Relaxed structures from a DFT study of Pt on Mo's site at the 1/2⟨111⟩ edge dislocation in Mo (Im-3m)

They can include metastable forms and reference structures, such as a clean host or a free molecule. Learned potentials proposed many of the starting structures, and made any amorphous part.

The defect in the dipole's cell (Mo608Pt), relaxed in PBEsol with the first 430 atoms held:
609
Lattice="39.4671 0 0 0.48 30.9928 -2.5555 0 0 7.6665" pbc="T T T"
Mo 0.737 15.525 -1.279
Mo 19.166 15.548 -1.276
Mo 3.352 15.666 -1.283
Mo 16.553 15.688 -1.271
Mo 5.978 15.79 -1.285
Mo 13.926 15.808 -1.269
Mo 8.623 15.868 -1.281
Mo 11.278 15.875 -1.274
Mo 19.305 20.083 -1.265
Mo 3.249 20.169 -1.292
Mo 16.651 20.191 -1.264
Mo 5.921 20.255 -1.288
Mo 8.605 20.305 -1.281
Mo 11.294 20.31 -1.274
Mo 13.979 20.27 -1.267
Mo 19.516 24.539 -1.283
Mo 3.116 24.606 -1.279
Mo 16.776 24.633 -1.279
Mo 5.853 24.684 -1.278
Mo 8.585 24.732 -1.278
Mo 11.314 24.739 -1.277
Mo 14.043 24.704 -1.277
Mo 19.711 28.874 -1.284
Mo 2.982 28.958 -1.275
Mo 16.897 29.002 -1.282
Mo 5.782 29.067 -1.276
Mo 8.563 29.141 -1.276
Mo 14.105 29.103 -1.283
Mo 11.332 29.156 -1.281
Mo 7.921 9.15 -0.061
Mo 0.536 0.027 -0.001
Mo 17.433 0.123 -0.001
Mo 3.369 0.162 -0.002
Mo 6.193 0.287 -0.003
Mo 14.602 0.259 -0.001
Mo 8.998 0.365 -0.001
Mo 11.792 0.355 -0.001
Mo 26 4.092 0.002
Mo 28.751 4.053 -0.001
Mo 31.499 4.063 -0.003
Mo 34.255 4.121 -0.004
Mo 23.237 4.174 0.003
Mo 37.024 4.211 -0.005
Mo 0.342 4.321 -0.009
Mo 20.457 4.281 0.006
Mo 3.151 4.448 -0.015
Mo 17.654 4.41 0.012
Mo 6.005 4.602 -0.018
Mo 14.806 4.567 0.015
Mo 11.882 4.737 0
Mo 8.942 4.756 -0.001
Mo 26.061 8.509 -0.007
Mo 28.769 8.474 -0.003
Mo 31.477 8.481 0.001
Mo 34.185 8.527 0.005
Mo 23.36 8.578 -0.009
Mo 36.887 8.604 0.007
Mo 20.668 8.673 -0.008
Mo 39.581 8.703 0.005
Mo 2.783 8.817 0
Mo 17.996 8.785 -0.003
Mo 15.368 8.926 0.015
Mo 5.402 8.957 -0.021
Mo 10.372 9.237 0.008
Mo 28.786 12.909 -0.006
Mo 31.459 12.915 0.003
Mo 26.12 12.958 -0.013
Mo 34.122 12.977 0.009
Mo 23.472 13.054 -0.015
Mo 36.768 13.08 0.011
Mo 20.845 13.179 -0.012
Mo 39.395 13.207 0.009
Mo 2.541 13.349 0.006
Mo 18.233 13.32 -0.008
Mo 5.145 13.5 0.004
Mo 15.631 13.474 -0.004
Mo 7.76 13.626 0.002
Mo 13.021 13.609 -0.001
Mo 10.391 13.67 0
Mo 20.969 17.727 0.007
Mo 2.426 17.883 -0.013
Mo 18.353 17.864 0.012
Mo 5.066 17.995 -0.012
Mo 15.719 17.981 0.014
Mo 7.724 18.072 -0.007
Mo 10.396 18.096 0.002
Mo 13.065 18.064 0.01
Mo 2.286 22.367 -0.008
Mo 15.813 22.448 0.007
Mo 18.508 22.36 0.006
Mo 4.986 22.452 -0.007
Mo 7.693 22.509 -0.004
Mo 10.401 22.529 0.001
Mo 13.109 22.507 0.004
Mo 2.124 26.756 0.004
Mo 18.688 26.756 -0.007
Mo 4.898 26.854 0.002
Mo 7.657 26.924 0.001
Mo 10.407 26.95 0
Mo 13.156 26.926 -0.003
Mo 15.914 26.857 -0.004
Mo 21.696 30.924 -0.001
Mo 12.836 9.119 0.058
Mo 4.847 6.682 1.25
Mo 7.726 6.818 1.226
Mo 22.242 2.038 1.281
Mo 38.969 2.127 1.272
Mo 19.421 2.17 1.283
Mo 2.33 2.26 1.269
Mo 16.58 2.319 1.285
Mo 5.179 2.408 1.269
Mo 8.033 2.543 1.271
Mo 13.721 2.477 1.281
Mo 10.875 2.571 1.279
Mo 25.12 6.316 1.276
Mo 27.85 6.268 1.276
Mo 30.578 6.262 1.276
Mo 33.309 6.298 1.277
Mo 22.385 6.396 1.278
Mo 36.044 6.367 1.277
Mo 19.643 6.496 1.283
Mo 38.785 6.46 1.275
Mo 2.066 6.567 1.267
Mo 16.886 6.612 1.296
Mo 14.068 6.742 1.31
Mo 11.056 6.852 1.3
Mo 27.882 10.699 1.27
Mo 30.571 10.69 1.277
Mo 33.258 10.725 1.284
Mo 22.534 10.842 1.262
Mo 25.2 10.752 1.264
Mo 35.934 10.801 1.29
Mo 38.594 10.906 1.29
Mo 1.764 11.03 1.288
Mo 19.887 10.957 1.265
Mo 17.268 11.093 1.27
Mo 4.369 11.178 1.281
Mo 14.681 11.264 1.281
Mo 6.945 11.353 1.271
Mo 12.107 11.42 1.286
Mo 9.524 11.462 1.274
Mo 22.646 15.356 1.27
Mo 38.463 15.43 1.279
Mo 20.036 15.499 1.276
Mo 1.608 15.573 1.275
Mo 17.425 15.642 1.284
Mo 4.225 15.71 1.271
Mo 6.857 15.822 1.271
Mo 14.804 15.772 1.287
Mo 9.509 15.879 1.276
Mo 12.163 15.86 1.284
Mo 20.184 20.042 1.288
Mo 1.477 20.097 1.264
Mo 4.138 20.201 1.263
Mo 14.872 20.248 1.29
Mo 17.538 20.157 1.291
Mo 6.814 20.276 1.27
Mo 9.502 20.311 1.276
Mo 12.19 20.302 1.284
Mo 4.029 24.635 1.277
Mo 17.689 24.604 1.276
Mo 6.765 24.704 1.276
Mo 9.495 24.739 1.278
Mo 12.223 24.732 1.278
Mo 14.953 24.684 1.278
Mo 20.653 28.828 1.27
Mo 1.106 28.876 1.282
Mo 3.917 28.997 1.28
Mo 17.833 28.961 1.272
Mo 6.712 29.097 1.28
Mo 12.255 29.145 1.275
Mo 15.033 29.074 1.272
Mo 9.486 29.154 1.278
Mo 37.95 4.246 2.55
Mo 1.275 4.361 2.545
Mo 4.096 4.495 2.539
Mo 6.971 4.659 2.537
Mo 26.964 8.493 2.55
Mo 21.564 8.639 2.547
Mo 24.26 8.552 2.547
Mo 6.254 9.014 2.521
Mo 8.748 9.203 2.507
Mo 27.007 12.936 2.544
Mo 24.353 13.019 2.54
Mo 21.718 13.135 2.542
Mo 19.102 13.271 2.546
Mo 0.676 17.796 2.544
Mo 3.303 17.923 2.542
Mo 5.95 18.025 2.544
Mo 3.185 22.398 2.547
Mo 5.887 22.475 2.549
Mo 19.617 26.718 2.547
Mo 1.48 0.072 2.554
Mo 18.378 0.075 2.554
Mo 4.312 0.206 2.554
Mo 15.544 0.216 2.554
Mo 7.13 0.321 2.553
Mo 12.727 0.331 2.556
Mo 9.93 0.373 2.554
Mo 24.16 4.143 2.558
Mo 26.917 4.074 2.557
Mo 29.666 4.051 2.554
Mo 32.417 4.078 2.552
Mo 35.176 4.148 2.552
Mo 21.386 4.243 2.561
Mo 18.592 4.365 2.566
Mo 15.761 4.51 2.57
Mo 12.871 4.684 2.567
Mo 9.923 4.78 2.555
Mo 29.671 8.472 2.554
Mo 32.38 8.492 2.558
Mo 35.087 8.55 2.561
Mo 37.787 8.635 2.562
Mo 1.008 8.739 2.56
Mo 18.882 8.746 2.551
Mo 3.665 8.86 2.552
Mo 16.235 8.876 2.562
Mo 13.665 9.045 2.599
Mo 11.18 9.222 2.593
Mo 29.677 12.905 2.552
Mo 32.348 12.93 2.561
Mo 35.006 13.008 2.566
Mo 37.646 13.12 2.566
Mo 0.801 13.253 2.564
Mo 3.409 13.399 2.561
Mo 16.498 13.422 2.551
Mo 6.015 13.547 2.559
Mo 13.892 13.569 2.553
Mo 8.635 13.652 2.557
Mo 11.269 13.661 2.556
Mo 21.838 17.679 2.562
Mo 19.227 17.82 2.566
Mo 16.6 17.945 2.569
Mo 13.952 18.041 2.567
Mo 8.614 18.086 2.55
Mo 11.287 18.092 2.56
Mo 19.405 22.326 2.561
Mo 16.712 22.421 2.562
Mo 8.596 22.52 2.553
Mo 11.304 22.526 2.557
Mo 14.012 22.491 2.56
Mo 3.05 26.791 2.558
Mo 16.837 26.826 2.55
Mo 5.819 26.882 2.557
Mo 8.574 26.938 2.556
Mo 11.323 26.948 2.554
Mo 14.074 26.907 2.552
Mo 39.539 30.976 2.555
Mo 23.177 1.997 3.836
Mo 37.092 2.045 3.829
Mo 20.364 2.124 3.837
Mo 0.443 2.17 3.827
Mo 3.277 2.308 3.824
Mo 17.53 2.267 3.84
Mo 14.674 2.425 3.839
Mo 6.132 2.458 3.825
Mo 8.98 2.568 3.826
Mo 11.822 2.555 3.837
Mo 26.031 6.296 3.831
Mo 28.759 6.262 3.831
Mo 31.488 6.269 3.831
Mo 34.22 6.318 3.832
Mo 23.297 6.366 3.832
Mo 36.957 6.397 3.832
Mo 0.233 6.494 3.828
Mo 20.558 6.461 3.835
Mo 2.987 6.605 3.816
Mo 17.809 6.572 3.845
Mo 5.788 6.724 3.801
Mo 8.73 6.847 3.791
Mo 26.093 10.73 3.821
Mo 28.778 10.691 3.827
Mo 31.467 10.697 3.834
Mo 34.152 10.747 3.842
Mo 23.421 10.809 3.817
Mo 36.823 10.834 3.845
Mo 20.767 10.916 3.819
Mo 39.476 10.945 3.845
Mo 18.138 11.045 3.824
Mo 2.636 11.076 3.842
Mo 5.231 11.236 3.833
Mo 15.54 11.203 3.832
Mo 7.805 11.399 3.826
Mo 12.967 11.376 3.841
Mo 10.387 11.468 3.835
Mo 23.518 15.311 3.824
Mo 20.905 15.451 3.829
Mo 39.334 15.478 3.833
Mo 2.48 15.62 3.828
Mo 18.296 15.595 3.837
Mo 15.679 15.732 3.841
Mo 5.101 15.752 3.825
Mo 7.739 15.848 3.828
Mo 13.045 15.837 3.841
Mo 10.394 15.881 3.835
Mo 2.362 20.134 3.819
Mo 18.423 20.121 3.846
Mo 5.028 20.23 3.821
Mo 15.762 20.221 3.846
Mo 7.709 20.293 3.827
Mo 10.398 20.313 3.834
Mo 13.085 20.288 3.841
Mo 2.202 24.575 3.833
Mo 18.602 24.572 3.83
Mo 4.942 24.661 3.832
Mo 7.675 24.72 3.832
Mo 10.405 24.741 3.833
Mo 13.133 24.72 3.833
Mo 15.864 24.66 3.832
Mo 2.045 28.918 3.836
Mo 18.771 28.919 3.827
Mo 4.851 29.034 3.835
Mo 15.964 29.04 3.828
Mo 7.638 29.122 3.835
Mo 13.179 29.128 3.829
Mo 10.409 29.159 3.832
Mo 15.018 6.695 3.86
Mo 12.106 6.833 3.881
Mo 19.324 0.027 5.11
Mo 2.425 0.117 5.11
Mo 5.254 0.248 5.109
Mo 16.488 0.17 5.109
Mo 8.065 0.348 5.109
Mo 13.663 0.298 5.111
Mo 10.86 0.369 5.109
Mo 25.081 4.116 5.113
Mo 27.834 4.061 5.111
Mo 30.582 4.054 5.108
Mo 33.335 4.097 5.107
Mo 22.313 4.207 5.115
Mo 36.099 4.179 5.106
Mo 19.526 4.322 5.119
Mo 38.878 4.283 5.103
Mo 2.211 4.403 5.099
Mo 5.047 4.546 5.093
Mo 16.71 4.458 5.126
Mo 13.843 4.626 5.127
Mo 7.948 4.712 5.099
Mo 10.895 4.772 5.108
Mo 25.16 8.528 5.103
Mo 27.866 8.482 5.106
Mo 30.574 8.474 5.11
Mo 33.283 8.508 5.114
Mo 22.462 8.607 5.102
Mo 35.988 8.576 5.117
Mo 19.774 8.708 5.104
Mo 38.685 8.668 5.117
Mo 1.898 8.776 5.114
Mo 17.114 8.829 5.112
Mo 4.54 8.907 5.101
Mo 14.512 8.981 5.139
Mo 7.095 9.082 5.061
Mo 9.574 9.234 5.087
Mo 27.895 12.919 5.101
Mo 30.568 12.907 5.111
Mo 25.235 12.986 5.096
Mo 33.236 12.951 5.118
Mo 35.888 13.042 5.121
Mo 22.594 13.093 5.096
Mo 19.972 13.224 5.099
Mo 38.521 13.163 5.121
Mo 1.672 13.3 5.119
Mo 4.277 13.45 5.115
Mo 17.365 13.37 5.104
Mo 14.762 13.523 5.107
Mo 6.886 13.59 5.114
Mo 12.146 13.64 5.111
Mo 9.513 13.667 5.112
Mo 1.55 17.84 5.099
Mo 20.099 17.774 5.12
Mo 17.478 17.906 5.124
Mo 4.184 17.96 5.098
Mo 14.837 18.013 5.123
Mo 6.836 18.051 5.101
Mo 9.504 18.094 5.109
Mo 12.177 18.081 5.118
Mo 4.085 22.426 5.103
Mo 17.611 22.392 5.118
Mo 6.79 22.494 5.105
Mo 9.499 22.527 5.11
Mo 12.207 22.519 5.113
Mo 14.913 22.471 5.117
Mo 3.974 26.824 5.113
Mo 17.761 26.792 5.105
Mo 6.739 26.905 5.112
Mo 9.491 26.947 5.111
Mo 12.239 26.94 5.108
Mo 14.993 26.884 5.107
Mo 20.75 30.972 5.11
Mo 12.011 9.179 5.168
Mo 6.746 6.771 6.35
Mo 21.304 2.08 6.392
Mo 38.03 2.085 6.383
Mo 1.385 2.214 6.382
Mo 18.477 2.218 6.394
Mo 4.227 2.357 6.38
Mo 15.628 2.372 6.396
Mo 7.084 2.505 6.384
Mo 12.77 2.521 6.391
Mo 9.927 2.575 6.386
Mo 24.209 6.34 6.387
Mo 26.94 6.28 6.386
Mo 29.668 6.26 6.387
Mo 32.398 6.281 6.387
Mo 35.132 6.341 6.387
Mo 21.472 6.427 6.389
Mo 37.871 6.428 6.387
Mo 1.149 6.53 6.381
Mo 18.727 6.533 6.397
Mo 3.913 6.644 6.367
Mo 15.956 6.653 6.412
Mo 13.098 6.794 6.433
Mo 9.837 6.851 6.375
Mo 26.987 10.712 6.378
Mo 29.674 10.688 6.385
Mo 32.363 10.709 6.392
Mo 24.31 10.779 6.374
Mo 35.044 10.772 6.399
Mo 21.649 10.878 6.373
Mo 37.71 10.868 6.401
Mo 0.888 10.987 6.401
Mo 19.011 11 6.377
Mo 3.505 11.125 6.396
Mo 16.403 11.146 6.383
Mo 6.089 11.297 6.385
Mo 13.826 11.325 6.396
Mo 8.665 11.438 6.381
Mo 11.248 11.452 6.396
Mo 21.775 15.403 6.383
Mo 37.592 15.383 6.391
Mo 27.956 24.171 -1.359
Mo 29.691 19.537 -1.285
Mo 27.108 19.627 -1.291
Mo 32.262 19.603 -1.269
Mo 24.534 19.799 -1.279
Mo 34.847 19.756 -1.272
Mo 37.439 19.924 -1.286
Mo 21.934 19.953 -1.271
Mo 0.597 20.057 -1.291
Mo 25.06 24.307 -1.312
Mo 22.264 24.427 -1.295
Mo 37.083 24.397 -1.26
Mo 39.839 24.509 -1.274
Mo 31.094 28.431 -1.275
Mo 28.241 28.457 -1.278
Mo 33.93 28.53 -1.281
Mo 25.397 28.578 -1.287
Mo 22.544 28.733 -1.287
Mo 36.791 28.69 -1.272
Mo 39.63 28.832 -1.273
Mo 31.382 24.111 -1.206
Mo 34.279 24.27 -1.24
Mo 28.899 21.767 -0.054
Mo 28.804 17.344 -0.003
Mo 26.182 17.434 0.001
Mo 31.437 17.351 0.001
Mo 34.057 17.453 -0.004
Mo 23.575 17.577 0.002
Mo 36.665 17.601 -0.005
Mo 39.272 17.749 -0.01
Mo 26.413 21.959 -0.046
Mo 33.825 21.982 0.043
Mo 23.839 22.123 -0.012
Mo 36.411 22.139 0.007
Mo 21.191 22.252 0.002
Mo 39.066 22.264 -0.005
Mo 30.142 26.209 -0.005
Mo 27.193 26.317 -0.014
Mo 33.092 26.328 0.007
Mo 24.309 26.492 -0.019
Mo 35.972 26.503 0.014
Mo 21.482 26.635 -0.013
Mo 38.797 26.641 0.009
Mo 30.143 30.625 -0.003
Mo 27.345 30.672 -0.004
Mo 32.944 30.678 -0.001
Mo 24.529 30.784 0
Mo 35.76 30.793 -0.003
Mo 38.593 30.929 -0.001
Mo 31.336 21.782 0.061
Mo 28.905 24.106 1.2
Mo 25.997 24.258 1.234
Mo 30.587 1.847 1.275
Mo 25.04 1.927 1.279
Mo 27.819 1.858 1.279
Mo 33.362 1.903 1.273
Mo 36.156 2.004 1.274
Mo 27.91 15.142 1.271
Mo 30.564 15.126 1.277
Mo 25.269 15.229 1.267
Mo 33.213 15.181 1.285
Mo 35.846 15.291 1.284
Mo 30.55 19.543 1.287
Mo 27.976 19.587 1.268
Mo 33.131 19.646 1.289
Mo 25.392 19.735 1.268
Mo 35.707 19.82 1.276
Mo 22.804 19.904 1.283
Mo 38.311 19.971 1.267
Mo 35.213 24.318 1.308
Mo 23.186 24.387 1.255
Mo 38.005 24.436 1.29
Mo 1.287 24.542 1.279
Mo 20.431 24.503 1.27
Mo 29.19 28.429 1.268
Mo 26.357 28.52 1.276
Mo 32.046 28.467 1.272
Mo 34.89 28.588 1.282
Mo 23.494 28.68 1.269
Mo 37.74 28.741 1.283
Mo 32.328 24.183 1.353
Mo 37.533 17.651 2.549
Mo 27.233 21.873 2.487
Mo 24.7 22.07 2.537
Mo 0.492 22.3 2.549
Mo 31.153 26.296 2.505
Mo 25.27 26.432 2.539
Mo 22.42 26.588 2.541
Mo 29.682 17.339 2.556
Mo 27.055 17.397 2.555
Mo 32.312 17.375 2.554
Mo 24.442 17.524 2.557
Mo 34.927 17.5 2.551
Mo 29.681 21.842 2.555
Mo 32.16 21.836 2.617
Mo 34.675 22.036 2.584
Mo 22.076 22.214 2.555
Mo 37.291 22.185 2.555
Mo 28.211 26.256 2.558
Mo 34.061 26.397 2.575
Mo 36.917 26.551 2.568
Mo 39.731 26.681 2.562
Mo 28.28 30.649 2.554
Mo 31.074 30.634 2.554
Mo 25.47 30.742 2.553
Mo 33.881 30.713 2.554
Mo 36.704 30.838 2.553
Mo 22.641 30.876 2.555
Mo 28.743 1.845 3.833
Mo 25.97 1.897 3.836
Mo 31.512 1.861 3.829
Mo 34.292 1.934 3.83
Mo 28.794 15.128 3.827
Mo 31.447 15.136 3.836
Mo 26.147 15.193 3.824
Mo 34.094 15.212 3.84
Mo 36.72 15.336 3.838
Mo 28.835 19.576 3.821
Mo 31.404 19.587 3.845
Mo 26.249 19.67 3.823
Mo 33.989 19.692 3.839
Mo 23.671 19.852 3.835
Mo 36.571 19.873 3.828
Mo 21.061 19.999 3.843
Mo 39.186 20.016 3.821
Mo 26.965 24.194 3.777
Pt 30.171 24.201 3.811
Mo 24.12 24.347 3.805
Mo 21.345 24.464 3.823
Mo 38.924 24.472 3.84
Mo 30.144 28.423 3.83
Mo 27.302 28.484 3.821
Mo 32.986 28.495 3.84
Mo 24.443 28.631 3.824
Mo 35.843 28.641 3.839
Mo 21.597 28.781 3.825
Mo 38.687 28.786 3.838
Mo 33.316 24.206 3.884
Mo 36.152 24.358 3.856
Mo 30.559 17.342 5.108
Mo 27.928 17.363 5.11
Mo 33.184 17.413 5.109
Mo 25.311 17.478 5.112
Mo 35.797 17.547 5.107
Mo 22.707 17.628 5.115
Mo 38.402 17.701 5.103
Mo 28.074 21.811 5.057
Mo 30.547 21.851 5.122
Mo 25.568 22.017 5.078
Mo 35.547 22.087 5.125
Mo 22.962 22.171 5.107
Mo 38.178 22.227 5.108
Mo 1.389 22.335 5.104
Mo 20.3 22.29 5.115
Mo 29.138 26.275 5.149
Mo 32.079 26.266 5.103
Mo 26.223 26.384 5.086
Mo 35.012 26.445 5.122
Mo 23.363 26.541 5.093
Mo 37.859 26.596 5.121
Mo 1.194 26.72 5.116
Mo 20.547 26.677 5.1
Mo 29.214 30.63 5.107
Mo 26.408 30.705 5.109
Mo 32.008 30.654 5.108
Mo 23.585 30.83 5.11
Mo 34.82 30.751 5.11
Mo 37.648 30.883 5.11
Mo 33.006 21.892 5.18
Mo 29.665 1.844 6.387
Mo 26.895 1.873 6.39
Mo 32.435 1.878 6.384
Mo 24.11 1.961 6.391
Mo 35.223 1.968 6.385
Mo 29.678 15.123 6.387
Mo 27.028 15.166 6.378
Mo 32.331 15.154 6.392
Mo 24.393 15.268 6.379
Mo 34.97 15.25 6.396
